Relaxed surfaces of MnRb3Sn5Rh2O16 (P-1)

Miller indices refer to the conventional cell with roughly a = 5.5 Å, b = 12.5 Å, c = 7.0 Å, alpha = 77.1°, beta = 82.5°, gamma = 90.0°. A slab's termination, or an adsorbate's site, needn't be the most stable one. Unless it was free, the lattice is the bulk crystal's, which may come from another functional.

A (001) slab (4 Mn, 64 O, 12 Rb, 8 Rh and 20 Sn atoms), relaxed in r2SCAN:
108
Lattice="10.7937 0 0 0.1737 12.5662 0 0 0 29.5558" pbc="T T F"
Rb 8.019 7.406 8.324
Rb 10.729 12.43 8.261
Rb 2.752 4.749 8.391
O 4.417 10.75 10.167
O 9.822 10.738 10.157
O 4.423 7.601 10.329
O 1.738 9.222 10.292
O 7.168 9.19 10.281
O 7.204 12.477 10.343
O 4.44 1.379 10.428
O 1.745 3.008 10.424
O 7.143 3.009 10.437
O 9.827 4.529 10.443
O 9.803 7.631 10.356
O 1.718 12.471 10.389
O 9.868 1.337 10.471
O 4.412 4.524 10.459
O 1.74 6.072 10.461
O 7.147 6.102 10.471
Sn 5.321 9.249 11.237
Sn 2.685 10.813 11.244
Sn 8.081 10.827 11.247
Mn 5.42 12.384 11.221
Sn 10.735 9.26 11.29
Rh 2.632 7.672 11.36
Rh 8.03 7.679 11.418
Sn 2.609 1.41 11.465
Sn 7.983 1.41 11.456
Sn 5.354 2.963 11.497
Sn 10.738 2.986 11.505
Rh 2.632 4.557 11.499
Rh 8.032 4.556 11.459
Sn 5.325 6.123 11.493
Sn 10.717 6.116 11.485
Mn 10.836 12.422 11.46
O 6.222 10.908 12.212
O 3.538 9.257 12.33
O 0.835 10.895 12.312
O 3.705 12.325 12.297
O 0.854 7.749 12.41
O 6.241 7.77 12.425
O 8.939 9.289 12.353
O 9.102 12.326 12.355
O 6.253 1.442 12.55
O 3.536 2.971 12.498
O 8.924 2.972 12.48
O 0.852 4.562 12.536
O 6.252 4.563 12.511
O 3.482 6.15 12.465
O 8.889 6.141 12.478
O 0.871 1.471 12.566
Rb 2.665 7.999 14.695
Rb 8.065 7.989 14.732
Rb 5.383 12.34 14.692
Rb 7.892 4.143 14.824
Rb 2.499 4.133 14.861
Rb 10.748 12.358 14.864
O 4.311 7.57 17.02
O 9.705 7.569 17.044
O 4.292 10.661 16.99
O 9.704 10.69 17.006
O 4.309 4.383 17.146
O 9.717 4.362 17.131
O 1.681 5.982 17.091
O 7.068 5.991 17.078
O 1.628 9.161 17.058
O 7.033 9.16 17.076
O 4.328 1.237 17.244
O 7.018 2.843 17.203
O 1.625 2.875 17.226
O 7.029 12.372 17.201
O 9.736 1.224 17.343
O 1.632 12.373 17.259
Rh 7.927 4.453 18.138
Sn 5.24 6.016 18.071
Sn 10.632 6.009 18.063
Rh 2.532 7.575 18.057
Rh 7.925 7.576 18.097
Sn 5.219 9.146 18.051
Sn 10.604 9.169 18.059
Sn 2.555 10.722 18.091
Sn 7.974 10.722 18.1
Mn 5.295 12.276 18.096
Rh 2.531 4.46 18.195
Sn 2.479 1.318 18.311
Sn 7.876 1.305 18.309
Sn 5.222 2.872 18.266
Sn 10.637 2.883 18.319
Mn 10.711 12.314 18.335
O 8.81 6.029 19.084
O 3.423 6.06 19.095
O 0.752 7.608 19.097
O 6.13 7.603 19.113
O 3.418 9.124 19.132
O 8.814 9.123 19.119
O 0.723 10.753 19.128
O 6.089 10.794 19.085
O 0.74 4.531 19.227
O 6.155 4.501 19.2
O 3.619 12.227 19.167
O 8.927 12.221 19.213
O 3.425 2.91 19.264
O 8.79 2.942 19.274
O 0.747 1.382 19.388
O 6.135 1.394 19.399
Rb 7.938 4.726 21.232
Rb 2.412 7.383 21.165
Rb 5.402 12.269 21.295

A (001) slab (4 Mn, 64 O, 12 Rb, 8 Rh and 20 Sn atoms), relaxed in r2SCAN:
108
Lattice="10.7937 0 0 0.1737 12.5662 0 0 0 29.4156" pbc="T T F"
Rb 5.327 12.399 8.17
Rb 3.3 5.994 8.376
Rb 8.719 5.974 8.362
O 4.426 10.726 10.087
O 9.788 10.717 10.09
O 1.751 9.161 10.211
O 7.126 9.181 10.228
O 9.824 1.351 10.342
O 4.404 7.58 10.296
O 9.792 7.567 10.285
O 7.096 12.436 10.309
O 1.791 12.46 10.26
O 4.449 1.314 10.392
O 1.74 2.999 10.361
O 7.111 2.985 10.355
O 4.404 4.52 10.393
O 9.798 4.528 10.385
O 1.703 6.063 10.427
O 7.09 6.065 10.415
Sn 2.665 10.799 11.147
Mn 10.801 12.363 11.143
Sn 5.317 9.234 11.206
Sn 10.711 9.233 11.159
Sn 8.066 10.79 11.179
Rh 2.611 7.655 11.326
Rh 8.005 7.651 11.322
Sn 2.57 1.381 11.382
Sn 7.984 1.387 11.364
Sn 5.33 2.949 11.432
Sn 10.725 2.94 11.396
Rh 2.61 4.529 11.417
Rh 8.004 4.53 11.404
Mn 5.42 12.389 11.38
Sn 5.307 6.098 11.489
Sn 10.704 6.096 11.488
O 0.809 10.894 12.136
O 6.217 10.863 12.237
O 9.086 12.308 12.215
O 8.93 9.236 12.266
O 3.523 9.258 12.258
O 3.684 12.296 12.276
O 3.517 2.942 12.412
O 8.912 2.952 12.397
O 3.463 6.121 12.43
O 8.85 6.116 12.417
O 6.233 7.745 12.373
O 0.832 7.756 12.358
O 0.836 1.426 12.46
O 6.252 1.431 12.489
O 0.833 4.516 12.465
O 6.236 4.523 12.473
Rb 2.659 8.013 14.647
Rb 10.775 12.34 14.621
Rb 8.039 8.02 14.651
Rb 2.504 4.119 14.769
Rb 7.919 4.112 14.765
Rb 5.356 12.358 14.795
O 9.721 7.609 16.943
O 9.705 10.701 16.927
O 9.724 4.387 17.042
O 1.701 6.011 16.985
O 7.107 6.016 16.999
O 4.33 7.616 16.95
O 1.647 9.19 17.004
O 7.045 9.18 17.019
O 4.327 10.706 16.955
O 7.027 2.895 17.15
O 4.331 4.376 17.058
O 1.654 12.402 17.14
O 9.74 1.269 17.178
O 1.641 2.874 17.157
O 7.045 12.39 17.2
O 4.354 1.238 17.28
Sn 5.253 6.036 17.927
Sn 10.65 6.034 17.927
Rh 2.553 7.603 17.999
Rh 7.953 7.602 18.012
Sn 5.232 9.192 18.02
Sn 10.627 9.183 17.984
Sn 2.594 10.751 18.033
Mn 10.711 12.309 18.035
Rh 2.552 4.477 18.09
Rh 7.952 4.481 18.093
Sn 7.973 10.745 18.051
Sn 7.891 1.342 18.236
Sn 10.64 2.898 18.21
Sn 2.499 1.333 18.269
Sn 5.246 2.899 18.256
Mn 5.33 12.335 18.273
O 3.461 6.069 18.988
O 8.867 6.067 19.001
O 0.759 7.612 19.022
O 6.159 7.604 19.031
O 0.714 10.818 19.024
O 0.76 4.552 19.12
O 6.165 4.565 19.131
O 3.424 9.133 19.055
O 8.847 9.147 19.061
O 6.133 10.781 19.074
O 9.035 12.263 19.106
O 3.412 2.971 19.204
O 8.831 2.951 19.188
O 3.547 12.239 19.155
O 0.738 1.406 19.328
O 6.169 1.415 19.326
Rb 1.863 6.138 21.04
Rb 7.239 6.158 21.054
Rb 10.804 12.299 21.246
